Relaxed point defects in Si7C7H4 (Amm2)

Each is one defect in a periodic cell, named by the atoms that it adds and removes. Nearby atoms may have rearranged, and its site needn't be the most stable one. Unless it was free, the lattice is the bulk crystal's, which may come from another functional.

One Si vacancy (C42H24Si41, charge +2), loosely relaxed in r2SCAN+rVV10:
107
Lattice="-9.2581 0 0 -3.086 0 -8.7399 0 -13.1888 2.185" pbc="T T T"
C -10.804 -3.03 -7.693
C -7.717 -3.049 -7.687
C -4.629 -3.034 -7.695
H -10.818 -5.788 -7.434
H -7.718 -5.807 -7.423
H -4.62 -5.796 -7.428
H -9.287 -7.695 -7.052
H -6.101 -7.699 -7.058
Si -9.199 -10.116 -6.579
Si -6.214 -10.122 -6.576
Si -10.808 -4.557 -6.583
Si -7.718 -4.571 -6.578
Si -4.624 -4.559 -6.585
Si -10.81 -1.507 -6.593
Si -7.714 -1.521 -6.587
Si -4.622 -1.512 -6.597
H -3.135 -9.546 -6.428
C -7.713 -13.157 -5.487
C -10.806 -13.133 -5.505
C -4.627 -13.136 -5.501
C -9.264 -4.543 -5.533
C -6.171 -4.54 -5.534
C -3.087 -4.534 -5.529
C -9.264 -1.505 -5.505
C -6.165 -1.505 -5.505
C -3.09 -1.503 -5.501
C -7.71 -10.09 -5.404
C -10.522 -10.069 -5.278
C -4.905 -10.078 -5.267
H -10.801 -7.327 -5.285
H -4.63 -7.337 -5.29
H -7.716 -7.333 -5.249
H -9.271 -5.449 -4.905
H -6.158 -5.447 -4.907
H -3.086 -5.444 -4.908
Si -10.815 -11.671 -4.36
Si -7.71 -11.65 -4.37
Si -4.605 -11.668 -4.363
Si -7.716 -8.522 -4.352
Si -9.262 -3.051 -4.402
Si -6.168 -3.049 -4.401
Si -3.085 -3.046 -4.397
Si -9.268 -0.002 -4.401
Si -6.149 0.001 -4.401
Si -10.794 -8.474 -4.336
Si -4.64 -8.479 -4.335
C -9.25 -11.607 -3.287
C -6.18 -11.589 -3.274
C -3.086 -11.615 -3.29
C -3.088 -8.556 -3.32
C -9.242 -8.542 -3.279
C -6.192 -8.529 -3.276
C -7.718 -3.041 -3.317
C -4.631 -3.047 -3.312
C -1.543 -3.045 -3.311
H -4.632 -5.803 -3.059
H -7.739 -5.797 -3.045
H -1.522 -5.803 -3.042
H -3.088 -7.652 -2.684
H -6.192 -7.613 -2.659
H -9.249 -7.635 -2.648
Si -3.091 -13.178 -2.214
Si -9.257 -10.073 -2.192
Si -6.155 -10.051 -2.181
Si -3.092 -10.068 -2.201
Si -7.719 -4.558 -2.204
Si -4.63 -4.571 -2.205
Si -1.541 -4.561 -2.202
Si -7.711 -1.514 -2.217
Si -4.626 -1.519 -2.211
Si -1.545 -1.511 -2.216
C -7.708 -13.161 -1.155
C -3.086 -4.552 -1.158
C -9.259 -4.497 -1.158
C -6.176 -4.548 -1.159
C -4.625 -13.161 -1.121
C -1.551 -13.176 -1.138
C -7.704 -10.095 -1.131
C -4.621 -10.071 -1.107
C -1.556 -10.106 -1.148
C -6.174 -1.501 -1.127
C -3.087 -1.508 -1.123
C -9.259 -1.41 -1.132
H -4.605 -7.313 -0.809
H -6.182 -5.453 -0.529
H -3.083 -5.458 -0.528
H -9.254 -5.377 -0.492
H -8.241 -7.51 -0.189
H -0.998 -7.521 -0.221
Si -7.7 -11.652 -0.066
Si -1.558 -11.654 -0.073
Si -4.627 -11.63 -0.032
Si -4.614 -8.56 0.005
Si -3.087 -3.052 -0.031
Si -9.256 -2.992 -0.034
Si -6.172 -3.049 -0.03
Si -1.45 -8.854 0.208
Si -7.787 -8.847 0.23
C -9.26 -11.428 0.972
C -6.174 -11.628 1.064
C -3.084 -11.631 1.062
C -6.151 -8.617 1.091
C -3.073 -8.624 1.089
C -9.239 -9.836 1.242
Si -9.258 -13.025 2.142
Si -6.167 -13.168 2.158
Si -3.088 -13.171 2.155

One Si vacancy (C42H24Si41, charge -2), loosely relaxed in r2SCAN+rVV10:
107
Lattice="-9.2581 0 0 -3.086 0 -8.7399 0 -13.1888 2.185" pbc="T T T"
C -10.814 -3.082 -7.657
C -7.729 -3.066 -7.658
C -4.642 -3.065 -7.66
C -10.813 -0.012 -7.643
H -10.816 -5.833 -7.382
H -7.734 -5.812 -7.402
H -4.645 -5.808 -7.407
H -6.188 -7.71 -7.067
H -9.26 -7.734 -7.048
H -3.082 -7.716 -7.041
Si -10.817 -4.592 -6.551
Si -7.73 -4.583 -6.555
Si -4.644 -4.583 -6.555
Si -10.816 -1.521 -6.566
Si -7.729 -1.516 -6.56
Si -4.639 -1.514 -6.563
Si -9.309 -10.123 -6.539
Si -6.169 -10.104 -6.547
Si -3.043 -10.1 -6.514
C -10.794 -10.189 -5.553
C -7.728 -13.183 -5.471
C -4.639 -13.176 -5.469
C -7.727 -10.113 -5.487
C -4.633 -10.091 -5.469
C -9.272 -4.563 -5.501
C -6.187 -4.56 -5.505
C -3.102 -4.568 -5.501
C -9.271 -1.529 -5.471
C -6.184 -1.53 -5.472
C -3.097 -1.534 -5.473
H -7.729 -7.368 -5.254
H -4.665 -7.349 -5.217
H -9.264 -5.476 -4.885
H -6.182 -5.476 -4.894
H -3.115 -5.485 -4.889
Si -10.82 -11.57 -4.406
Si -7.733 -11.627 -4.375
Si -4.626 -11.612 -4.373
Si -7.741 -8.592 -4.382
Si -9.271 -3.056 -4.374
Si -6.184 -3.059 -4.374
Si -3.1 -3.059 -4.376
Si -4.573 -8.562 -4.32
H -10.154 -8.508 -3.796
C -6.201 -8.616 -3.352
C -9.272 -11.632 -3.287
C -6.182 -11.647 -3.29
C -3.098 -11.63 -3.282
C -7.728 -3.068 -3.289
C -4.643 -3.071 -3.289
C -1.557 -3.065 -3.289
C -4.634 -0.007 -3.298
C -9.202 -8.552 -3.249
C -3.16 -8.572 -3.243
H -7.727 -5.81 -3.035
H -4.641 -5.817 -3.034
H -1.552 -5.809 -3.035
H -2.762 -7.634 -2.862
H -6.19 -7.715 -2.716
H -9.13 -7.673 -2.595
Si -9.274 -13.159 -2.2
Si -6.181 -13.168 -2.196
Si -3.098 -13.158 -2.211
Si -9.271 -10.086 -2.188
Si -6.173 -10.096 -2.194
Si -3.084 -10.023 -2.228
Si -7.727 -4.585 -2.184
Si -4.641 -4.592 -2.188
Si -1.557 -4.585 -2.187
Si -7.728 -1.518 -2.19
Si -4.642 -1.52 -2.194
Si -1.556 -1.514 -2.194
C -7.727 -13.187 -1.107
C -1.561 -13.183 -1.112
C -7.719 -10.111 -1.1
C -4.638 -10.136 -1.098
C -1.552 -10.101 -1.102
C -9.271 -4.561 -1.134
C -6.184 -4.566 -1.134
C -3.099 -4.559 -1.134
C -9.271 -1.529 -1.1
C -6.185 -1.536 -1.099
C -3.099 -1.526 -1.1
H -4.644 -7.373 -0.851
H -7.706 -7.366 -0.834
H -1.54 -7.348 -0.826
H -9.272 -5.477 -0.522
H -6.185 -5.483 -0.524
H -3.099 -5.478 -0.527
Si -4.641 -11.65 -0.009
Si -7.724 -11.641 0.005
Si -1.552 -11.631 -0.012
Si -7.718 -8.601 0.018
Si -4.638 -8.612 -0.012
Si -1.545 -8.592 0.005
Si -9.269 -3.059 -0.006
Si -6.186 -3.064 -0.005
Si -3.099 -3.058 -0.006
C -6.171 -8.627 1.047
C -3.095 -8.615 1.045
C -6.163 -11.673 1.067
C -9.284 -11.65 1.069
C -3.094 -11.648 1.08
C -9.263 -8.611 1.056
Si -6.194 -13.17 2.18
Si -3.095 -13.164 2.179
Si -0.004 -13.16 2.179

One Si vacancy (C42H24Si41, charge -4), loosely relaxed in r2SCAN+rVV10:
107
Lattice="-9.2581 0 0 -3.086 0 -8.7399 0 -13.1888 2.185" pbc="T T T"
H -10.806 -5.707 -7.638
C -10.802 -3.093 -7.6
C -7.715 -3.067 -7.633
C -4.628 -3.063 -7.636
C -10.803 -0.015 -7.612
C -7.714 0.001 -7.63
H -7.697 -5.801 -7.383
H -4.645 -5.797 -7.387
H -9.281 -7.755 -7.007
H -6.18 -7.721 -7.048
H -3.055 -7.728 -7.031
Si -10.802 -1.573 -6.56
Si -12.33 -13.173 -6.54
Si -9.273 -13.18 -6.531
Si -6.17 -13.17 -6.537
Si -9.301 -10.123 -6.487
Si -6.168 -10.101 -6.52
Si -3.038 -10.1 -6.495
Si -7.72 -4.577 -6.528
Si -4.625 -4.572 -6.532
Si -7.72 -1.525 -6.536
Si -4.621 -1.52 -6.538
Si -10.802 -5.183 -6.242
H -10.805 -6.562 -5.623
C -10.803 -10.193 -5.513
C -7.71 -10.113 -5.456
C -6.171 -4.556 -5.487
C -4.626 -13.181 -5.447
C -4.625 -10.094 -5.45
C -9.201 -4.62 -5.418
C -3.144 -4.614 -5.421
C -9.257 -1.542 -5.444
C -6.17 -1.534 -5.447
C -3.086 -1.537 -5.447
H -7.662 -7.404 -5.214
H -4.651 -7.371 -5.189
H -6.168 -5.478 -4.884
H -8.985 -5.451 -4.723
H -3.367 -5.442 -4.728
Si -10.804 -11.58 -4.372
Si -9.259 -3.074 -4.366
Si -3.082 -3.07 -4.367
Si -7.73 -11.623 -4.346
Si -4.613 -11.616 -4.348
Si -7.756 -8.587 -4.277
Si -4.573 -8.56 -4.262
Si -6.172 -3.064 -4.348
H -10.041 -8.428 -3.773
H -2.33 -8.013 -3.434
C -6.171 -11.655 -3.262
C -9.263 -11.649 -3.252
C -3.085 -11.636 -3.25
C -6.171 -8.644 -3.301
C -7.715 -3.073 -3.263
C -4.627 -3.073 -3.264
C -1.543 -3.071 -3.271
C -7.716 -0.005 -3.267
C -4.622 -0.008 -3.27
C -1.549 -0.001 -3.272
C -9.14 -8.516 -3.16
C -3.247 -8.47 -3.078
H -7.699 -5.826 -2.98
H -4.642 -5.828 -2.968
H -1.546 -5.819 -3.013
H -6.178 -7.749 -2.657
Si -9.265 -13.168 -2.184
Si -6.171 -13.175 -2.169
Si -3.082 -13.165 -2.187
Si -6.172 -10.11 -2.16
Si -9.251 -10.014 -2.198
Si -3.082 -10.002 -2.185
Si -7.713 -4.592 -2.151
Si -1.538 -4.598 -2.168
Si -7.715 -1.527 -2.162
Si -4.634 -1.527 -2.166
Si -1.538 -1.524 -2.173
Si -4.637 -4.588 -2.148
C -7.708 -10.127 -1.073
C -4.636 -10.135 -1.072
C -1.539 -10.105 -1.087
C -9.259 -4.56 -1.108
C -6.174 -4.556 -1.095
C -3.084 -4.557 -1.109
C -9.26 -1.542 -1.078
C -6.17 -1.544 -1.073
C -3.085 -1.532 -1.078
H -7.641 -7.362 -0.791
H -4.704 -7.342 -0.76
H -1.544 -7.319 -0.783
H -9.248 -5.489 -0.516
H -6.188 -5.48 -0.497
H -3.083 -5.482 -0.512
Si -7.715 -11.643 0.026
Si -4.633 -11.649 0.018
Si -1.54 -11.631 0
Si -7.703 -8.606 0.028
Si -4.644 -8.607 0.023
Si -1.534 -8.583 0.001
Si -3.085 -3.061 0.022
Si -9.211 -3.077 0.06
Si -6.218 -3.074 0.066
C -9.275 -11.659 1.09
C -6.157 -11.674 1.1
C -3.08 -11.654 1.103
C -9.255 -8.62 1.063
C -6.172 -8.649 1.09
C -3.085 -8.621 1.058

One Si vacancy (C42H24Si41, charge +1, atomic moments summing to 0.5 μB), loosely relaxed in r2SCAN+rVV10:
107
Lattice="-9.2581 0 0 -3.086 0 -8.7399 0 -13.1888 2.185" pbc="T T T"
C -10.802 -3.027 -7.685
C -7.714 -3.05 -7.68
C -4.627 -3.031 -7.686
H -10.814 -5.785 -7.429
H -7.716 -5.804 -7.416
H -4.62 -5.789 -7.423
H -9.302 -7.705 -7.06
H -6.108 -7.704 -7.072
Si -9.215 -10.114 -6.569
Si -6.212 -10.117 -6.579
Si -10.806 -4.554 -6.58
Si -7.715 -4.568 -6.571
Si -4.624 -4.554 -6.578
Si -10.806 -1.498 -6.59
Si -7.713 -1.515 -6.581
Si -4.622 -1.501 -6.592
H -3.099 -9.527 -6.481
C -7.711 -13.157 -5.487
C -10.803 -13.127 -5.5
C -4.625 -13.131 -5.502
C -9.262 -4.54 -5.527
C -6.169 -4.538 -5.526
C -3.085 -4.531 -5.524
C -9.26 -1.505 -5.498
C -6.164 -1.502 -5.499
C -3.087 -1.502 -5.499
C -7.713 -10.092 -5.411
C -10.539 -10.068 -5.286
C -4.893 -10.072 -5.292
H -10.804 -7.324 -5.268
H -7.721 -7.338 -5.253
H -4.62 -7.329 -5.29
H -9.271 -5.449 -4.904
H -6.161 -5.447 -4.902
H -3.084 -5.443 -4.906
Si -10.794 -11.653 -4.358
Si -4.624 -11.656 -4.365
Si -7.712 -11.65 -4.362
Si -7.718 -8.527 -4.353
Si -4.639 -8.487 -4.351
Si -9.259 -3.045 -4.396
Si -6.169 -3.042 -4.395
Si -3.084 -3.04 -4.393
Si -10.783 -8.491 -4.339
C -9.243 -11.635 -3.274
C -6.178 -11.613 -3.272
C -3.089 -11.618 -3.301
C -3.088 -8.558 -3.327
C -9.242 -8.542 -3.275
C -6.186 -8.534 -3.288
C -7.716 -3.041 -3.309
C -4.628 -3.046 -3.308
C -1.541 -3.043 -3.305
H -4.631 -5.799 -3.053
H -7.738 -5.797 -3.037
H -1.521 -5.8 -3.033
H -3.092 -7.658 -2.687
H -9.226 -7.657 -2.616
H -6.195 -7.634 -2.649
Si -9.254 -13.183 -2.203
Si -6.161 -13.178 -2.205
Si -3.09 -13.172 -2.216
Si -9.252 -10.089 -2.202
Si -6.162 -10.065 -2.197
Si -3.094 -10.073 -2.213
Si -7.719 -4.555 -2.199
Si -4.629 -4.567 -2.201
Si -1.539 -4.557 -2.196
Si -7.711 -1.506 -2.204
Si -4.626 -1.514 -2.205
Si -1.543 -1.505 -2.207
C -1.563 -10.115 -1.166
C -9.257 -4.493 -1.151
C -6.174 -4.547 -1.153
C -3.085 -4.548 -1.152
C -7.704 -13.18 -1.13
C -4.623 -13.163 -1.119
C -1.55 -13.182 -1.136
C -7.698 -10.107 -1.144
C -4.626 -10.075 -1.118
C -6.168 -1.506 -1.117
C -3.084 -1.507 -1.118
C -9.257 -1.412 -1.121
H -4.623 -7.321 -0.819
H -6.179 -5.455 -0.527
H -3.084 -5.456 -0.526
H -9.256 -5.376 -0.488
H -8.242 -7.519 -0.219
H -1.019 -7.53 -0.249
Si -7.698 -11.653 -0.068
Si -1.558 -11.654 -0.077
Si -4.628 -11.629 -0.033
Si -4.627 -8.568 -0.002
Si -9.257 -2.984 -0.026
Si -6.17 -3.046 -0.023
Si -3.085 -3.047 -0.024
Si -7.798 -8.86 0.215
Si -1.457 -8.87 0.196
C -9.26 -11.416 0.961
C -6.171 -11.627 1.063
C -3.084 -11.628 1.059
C -6.164 -8.625 1.08
C -3.087 -8.627 1.073
C -9.264 -9.811 1.196
Si -9.256 -13.01 2.145
Si -6.168 -13.163 2.16
Si -3.087 -13.165 2.157

One Si vacancy (C42H24Si41, charge -1, atomic moments summing to 0.5 μB), loosely relaxed in r2SCAN+rVV10:
107
Lattice="-9.2581 0 0 -3.086 0 -8.7399 0 -13.1888 2.185" pbc="T T T"
C -10.815 -3.079 -7.656
C -7.73 -3.065 -7.657
C -4.643 -3.067 -7.66
C -10.815 -0.006 -7.647
H -10.815 -5.829 -7.385
H -7.73 -5.812 -7.399
H -4.646 -5.813 -7.4
H -9.261 -7.698 -7.053
H -6.19 -7.705 -7.068
H -3.092 -7.707 -7.05
Si -6.19 -10.11 -6.556
Si -7.73 -4.581 -6.55
Si -4.643 -4.582 -6.551
Si -10.816 -1.526 -6.565
Si -7.731 -1.517 -6.563
Si -4.642 -1.521 -6.564
Si -9.318 -10.095 -6.517
Si -3.064 -10.105 -6.527
Si -10.815 -4.59 -6.549
C -7.729 -13.176 -5.473
C -4.642 -13.18 -5.476
C -10.829 -10.166 -5.513
C -7.733 -10.098 -5.475
C -4.648 -10.11 -5.487
C -9.272 -4.566 -5.498
C -6.186 -4.561 -5.501
C -3.101 -4.571 -5.499
C -9.272 -1.527 -5.471
C -6.186 -1.528 -5.474
C -3.101 -1.536 -5.474
H -7.701 -7.356 -5.237
H -4.641 -7.352 -5.241
H -9.266 -5.476 -4.877
H -6.184 -5.473 -4.884
H -3.108 -5.484 -4.882
Si -10.82 -11.591 -4.398
Si -7.736 -11.629 -4.376
Si -4.638 -11.635 -4.379
Si -7.719 -8.579 -4.372
Si -4.621 -8.583 -4.392
Si -9.272 -3.058 -4.373
Si -6.186 -3.058 -4.373
Si -3.101 -3.063 -4.374
H -10.095 -8.483 -3.822
C -3.101 -11.652 -3.288
C -9.274 -11.631 -3.285
C -6.186 -11.643 -3.29
C -6.172 -8.608 -3.331
C -3.181 -8.628 -3.279
C -7.729 -3.064 -3.288
C -4.643 -3.069 -3.288
C -1.558 -3.067 -3.289
C -4.641 -0.001 -3.294
C -9.178 -8.542 -3.23
H -2.679 -7.704 -2.991
H -7.723 -5.807 -3.031
H -4.64 -5.819 -3.025
H -1.556 -5.814 -3.029
H -6.165 -7.703 -2.702
H -9.109 -7.658 -2.583
Si -9.273 -13.164 -2.199
Si -6.186 -13.173 -2.196
Si -3.101 -13.177 -2.203
Si -9.259 -10.09 -2.187
Si -6.177 -10.103 -2.191
Si -3.076 -10.104 -2.202
Si -7.728 -4.58 -2.18
Si -4.643 -4.586 -2.181
Si -1.557 -4.584 -2.182
Si -7.729 -1.517 -2.19
Si -4.645 -1.522 -2.192
Si -1.556 -1.519 -2.193
C -7.728 -13.178 -1.105
C -1.561 -13.184 -1.113
C -7.716 -10.103 -1.095
C -4.636 -10.114 -1.106
C -1.546 -10.102 -1.104
C -9.272 -4.563 -1.132
C -6.185 -4.563 -1.13
C -3.1 -4.561 -1.131
C -9.272 -1.528 -1.101
C -6.185 -1.526 -1.098
C -3.1 -1.527 -1.102
H -4.638 -7.37 -0.857
H -7.711 -7.354 -0.827
H -1.566 -7.357 -0.844
H -9.272 -5.476 -0.515
H -6.188 -5.475 -0.513
H -3.098 -5.476 -0.517
Si -7.725 -11.638 0.006
Si -4.643 -11.645 -0.011
Si -1.554 -11.643 -0.013
Si -7.721 -8.59 0.02
Si -4.644 -8.597 0.002
Si -1.551 -8.59 0.005
Si -9.27 -3.06 -0.004
Si -6.187 -3.059 -0.003
Si -3.1 -3.059 -0.004
C -3.099 -8.612 1.049
C -9.284 -11.645 1.069
C -6.174 -11.637 1.08
C -3.099 -11.646 1.076
C -9.27 -8.609 1.056
C -6.178 -8.606 1.062
Si -6.194 -13.164 2.18
Si -3.1 -13.171 2.175
Si -0.005 -13.166 2.176

One Si vacancy (C42H24Si41, charge -3, atomic moments summing to 0.5 μB), loosely relaxed in r2SCAN+rVV10:
107
Lattice="-9.2581 0 0 -3.086 0 -8.7399 0 -13.1888 2.185" pbc="T T T"
H -10.808 -5.7 -7.651
C -10.805 -3.095 -7.595
C -7.718 -3.065 -7.631
C -4.631 -3.069 -7.635
C -10.804 -0.012 -7.614
C -4.628 0.001 -7.636
H -7.7 -5.803 -7.382
H -4.653 -5.806 -7.38
H -9.269 -7.72 -7.023
H -6.175 -7.725 -7.04
H -3.045 -7.719 -7.035
Si -10.803 -1.576 -6.555
Si -12.331 -13.179 -6.539
Si -9.271 -13.174 -6.532
Si -6.173 -13.178 -6.54
Si -9.291 -10.099 -6.479
Si -6.18 -10.118 -6.525
Si -3.047 -10.11 -6.515
Si -7.724 -4.577 -6.526
Si -4.631 -4.577 -6.53
Si -7.724 -1.525 -6.534
Si -4.625 -1.529 -6.538
Si -10.805 -5.161 -6.26
H -10.812 -6.554 -5.641
C -10.817 -10.188 -5.497
C -4.628 -10.12 -5.468
C -6.175 -4.557 -5.485
C -7.715 -13.183 -5.446
C -7.708 -10.1 -5.446
C -9.206 -4.617 -5.419
C -3.147 -4.609 -5.425
C -9.259 -1.541 -5.442
C -6.172 -1.533 -5.446
C -3.09 -1.539 -5.446
H -7.648 -7.387 -5.208
H -4.627 -7.368 -5.218
H -6.181 -5.473 -4.874
H -8.999 -5.451 -4.726
H -3.356 -5.439 -4.73
Si -10.797 -11.601 -4.366
Si -4.623 -11.641 -4.355
Si -4.607 -8.592 -4.36
Si -9.261 -3.075 -4.363
Si -3.085 -3.073 -4.364
Si -7.733 -11.626 -4.347
Si -7.753 -8.566 -4.274
Si -6.177 -3.065 -4.347
H -10.041 -8.351 -3.736
C -6.171 -11.655 -3.266
C -3.088 -11.658 -3.263
C -6.144 -8.629 -3.302
C -3.167 -8.639 -3.259
C -7.718 -3.07 -3.261
C -4.631 -3.074 -3.262
C -1.546 -3.072 -3.269
C -7.715 -0.002 -3.264
C -4.626 -0.008 -3.266
C -1.549 -0.004 -3.272
C -9.263 -11.648 -3.248
C -9.134 -8.511 -3.151
H -2.481 -7.804 -3.155
H -7.698 -5.821 -2.981
H -4.649 -5.825 -2.966
H -1.552 -5.818 -3.008
H -6.135 -7.728 -2.669
Si -9.262 -13.174 -2.18
Si -6.174 -13.179 -2.169
Si -3.086 -13.183 -2.18
Si -6.165 -10.112 -2.166
Si -3.056 -10.101 -2.175
Si -9.24 -10.018 -2.201
Si -1.539 -4.593 -2.162
Si -7.718 -1.528 -2.158
Si -4.638 -1.532 -2.16
Si -1.538 -1.53 -2.169
Si -7.717 -4.589 -2.149
Si -4.64 -4.58 -2.14
C -7.696 -10.117 -1.075
C -4.62 -10.124 -1.079
C -1.53 -10.11 -1.085
C -9.262 -4.565 -1.105
C -6.177 -4.556 -1.093
C -3.086 -4.559 -1.106
C -9.262 -1.542 -1.073
C -6.173 -1.537 -1.069
C -3.087 -1.535 -1.077
H -4.623 -7.387 -0.824
H -1.583 -7.351 -0.816
H -7.641 -7.35 -0.796
H -9.25 -5.492 -0.51
H -6.196 -5.473 -0.484
H -3.084 -5.476 -0.496
Si -4.629 -11.651 0.018
Si -7.71 -11.64 0.02
Si -1.538 -11.644 0.002
Si -7.699 -8.593 0.021
Si -4.629 -8.613 0.038
Si -1.53 -8.592 0.011
Si -3.088 -3.062 0.026
Si -9.215 -3.081 0.062
Si -6.22 -3.072 0.069
C -9.268 -11.658 1.088
C -3.08 -11.658 1.1
C -6.161 -11.647 1.108
C -9.25 -8.615 1.064
C -6.165 -8.625 1.089
C -3.076 -8.629 1.071

One C vacancy (C41H24Si42, charge -2), loosely relaxed in r2SCAN+rVV10:
107
Lattice="-9.2581 0 0 -3.086 0 -8.7399 0 -13.1888 2.185" pbc="T T T"
C -10.799 -3.073 -7.664
C -7.713 -3.065 -7.664
C -4.627 -3.07 -7.664
C -10.795 -0.007 -7.664
C -4.633 -0.001 -7.668
H -10.801 -5.821 -7.397
H -7.714 -5.811 -7.407
H -4.626 -5.818 -7.399
H -9.257 -7.713 -7.057
H -6.181 -7.683 -7.095
H -3.081 -7.725 -7.038
Si -9.26 -10.111 -6.575
Si -6.168 -10.088 -6.595
Si -3.086 -10.119 -6.564
Si -10.801 -4.584 -6.558
Si -7.713 -4.582 -6.56
Si -4.626 -4.583 -6.559
Si -10.802 -1.521 -6.566
Si -7.712 -1.514 -6.567
Si -4.625 -1.517 -6.568
C -7.711 -13.18 -5.482
C -10.794 -10.142 -5.507
C -7.711 -10.1 -5.496
C -4.64 -10.13 -5.514
C -9.257 -4.563 -5.508
C -6.169 -4.563 -5.508
C -3.084 -4.562 -5.506
C -9.255 -1.529 -5.477
C -6.17 -1.528 -5.477
C -3.084 -1.524 -5.476
H -7.721 -7.355 -5.251
H -9.259 -5.477 -4.892
H -6.168 -5.476 -4.892
H -3.086 -5.48 -4.894
H -11.24 -7.511 -4.713
H -4.185 -7.505 -4.698
Si -10.82 -11.641 -4.37
Si -7.713 -11.631 -4.384
Si -4.612 -11.635 -4.374
Si -7.717 -8.582 -4.386
Si -9.257 -3.056 -4.38
Si -6.167 -3.057 -4.38
Si -3.084 -3.052 -4.382
Si -10.867 -8.845 -4.138
Si -4.564 -8.843 -4.134
C -9.255 -11.64 -3.296
C -6.173 -11.64 -3.296
C -3.088 -11.624 -3.301
C -9.205 -8.62 -3.311
C -6.226 -8.617 -3.314
C -7.712 -3.069 -3.296
C -4.627 -3.066 -3.295
C -1.542 -3.065 -3.295
H -7.715 -5.814 -3.034
H -4.622 -5.816 -3.038
H -1.544 -5.815 -3.038
H -9.264 -7.707 -2.702
H -6.168 -7.705 -2.703
Si -3.09 -9.781 -2.381
Si -9.26 -13.165 -2.202
Si -6.166 -13.165 -2.204
Si -3.086 -13.13 -2.218
Si -9.259 -10.108 -2.17
Si -6.17 -10.107 -2.174
Si -7.713 -4.583 -2.188
Si -4.625 -4.588 -2.194
Si -1.543 -4.586 -2.193
Si -7.713 -1.52 -2.197
Si -4.626 -1.511 -2.204
Si -1.543 -1.511 -2.201
H -3.086 -8.27 -1.858
C -7.713 -13.187 -1.111
C -4.626 -13.179 -1.116
C -1.544 -13.178 -1.114
C -7.714 -10.129 -1.09
C -4.631 -10.104 -1.125
C -1.541 -10.102 -1.122
C -9.257 -4.562 -1.139
C -6.169 -4.561 -1.14
C -3.084 -4.559 -1.139
C -9.256 -1.533 -1.108
C -6.167 -1.532 -1.109
C -3.085 -1.525 -1.111
H -7.721 -7.381 -0.841
H -4.777 -7.306 -0.815
H -1.396 -7.307 -0.803
H -9.261 -5.479 -0.529
H -6.166 -5.478 -0.529
H -3.084 -5.481 -0.535
Si -4.634 -8.584 -0.052
Si -7.715 -11.649 0.005
Si -4.623 -11.616 -0.037
Si -1.547 -11.613 -0.033
Si -7.717 -8.612 0.017
Si -1.535 -8.586 -0.04
Si -9.256 -3.06 -0.012
Si -6.17 -3.059 -0.013
Si -3.083 -3.056 -0.013
C -6.165 -8.614 1.049
C -3.088 -8.581 1.008
C -9.262 -11.661 1.077
C -6.161 -11.659 1.074
C -3.09 -11.64 1.061
C -9.259 -8.621 1.061
Si -9.258 -13.176 2.172
Si -6.171 -13.173 2.168
Si -3.083 -13.162 2.159

One C vacancy (C41H24Si42, charge +1, atomic moments summing to 0.5 μB), loosely relaxed in r2SCAN+rVV10:
107
Lattice="-9.2581 0 0 -3.086 0 -8.7399 0 -13.1888 2.185" pbc="T T T"
C -10.786 -3.072 -7.648
C -7.702 -3.065 -7.645
C -4.615 -3.063 -7.647
H -10.789 -5.827 -7.382
H -7.703 -5.818 -7.387
H -4.62 -5.818 -7.387
H -9.226 -7.669 -7.078
H -6.173 -7.676 -7.066
H -3.063 -7.675 -7.055
Si -9.247 -10.088 -6.55
Si -6.183 -10.101 -6.561
Si -10.781 -1.538 -6.55
Si -12.327 -13.185 -6.549
Si -6.16 -13.184 -6.55
Si -3.086 -10.091 -6.548
Si -10.787 -4.588 -6.54
Si -7.703 -4.585 -6.539
Si -4.618 -4.582 -6.54
Si -7.7 -1.53 -6.547
Si -4.616 -1.527 -6.549
C -10.778 -13.187 -5.467
C -7.699 -13.175 -5.459
C -4.613 -13.171 -5.461
C -7.719 -10.092 -5.458
C -4.637 -10.091 -5.465
C -9.246 -4.568 -5.489
C -6.16 -4.563 -5.49
C -3.073 -4.563 -5.493
C -9.242 -1.528 -5.457
C -6.157 -1.523 -5.458
C -3.068 -1.526 -5.463
C -10.81 -10.107 -5.445
H -7.777 -7.341 -5.21
H -4.577 -7.306 -5.166
H -9.243 -5.473 -4.86
H -6.164 -5.466 -4.859
H -3.075 -5.466 -4.862
H -2.104 -7.454 -4.681
Si -10.776 -11.674 -4.371
Si -7.705 -11.646 -4.365
Si -4.63 -11.645 -4.367
Si -7.755 -8.573 -4.367
Si -4.773 -8.57 -4.412
Si -9.243 -3.068 -4.359
Si -6.158 -3.064 -4.36
Si -3.07 -3.067 -4.36
Si -9.241 0.001 -4.363
Si -3.072 -0.01 -4.359
Si -10.804 -8.739 -4.205
H -3.578 -8.669 -3.425
C -3.069 -11.651 -3.294
C -9.244 -11.639 -3.269
C -6.161 -11.635 -3.275
C -9.252 -8.603 -3.253
C -6.231 -8.582 -3.3
C -7.701 -3.067 -3.276
C -4.614 -3.066 -3.278
C -1.529 -3.069 -3.276
H -7.707 -5.818 -3.019
H -4.605 -5.823 -3.016
H -1.535 -5.823 -3.009
H -6.214 -7.665 -2.693
H -9.27 -7.685 -2.649
Si -6.161 -13.181 -2.181
Si -6.161 -10.102 -2.188
Si -7.702 -4.586 -2.167
Si -4.612 -4.587 -2.168
Si -1.531 -4.588 -2.165
Si -7.7 -1.531 -2.177
Si -4.614 -1.531 -2.177
Si -1.528 -1.535 -2.175
Si -3 -10.206 -2.145
Si -9.213 -10.126 -2.149
C -7.701 -13.175 -1.086
C -4.615 -13.173 -1.093
C -1.528 -13.177 -1.088
C -7.68 -10.102 -1.078
C -4.582 -10.063 -1.142
C -1.497 -10.104 -1.068
C -9.245 -4.565 -1.118
C -6.157 -4.565 -1.122
C -3.073 -4.561 -1.117
C -9.243 -1.525 -1.088
C -6.155 -1.524 -1.091
C -3.071 -1.523 -1.089
H -1.549 -7.368 -0.876
H -4.609 -7.329 -0.86
H -7.708 -7.35 -0.848
H -9.243 -5.472 -0.492
H -6.158 -5.47 -0.493
H -3.074 -5.469 -0.493
Si -1.522 -11.661 0.027
Si -7.696 -11.645 0.012
Si -4.607 -11.639 -0.005
Si -7.699 -8.57 0.013
Si -4.607 -8.552 -0.002
Si -1.529 -8.566 0.02
Si -9.243 -3.066 0.009
Si -6.156 -3.066 0.008
Si -3.072 -3.064 0.01
C -9.238 -11.634 1.109
C -6.155 -11.62 1.096
C -3.075 -11.638 1.093
C -9.242 -8.589 1.069
C -6.154 -8.592 1.057
C -3.076 -8.594 1.062
Si -6.148 -13.183 2.184
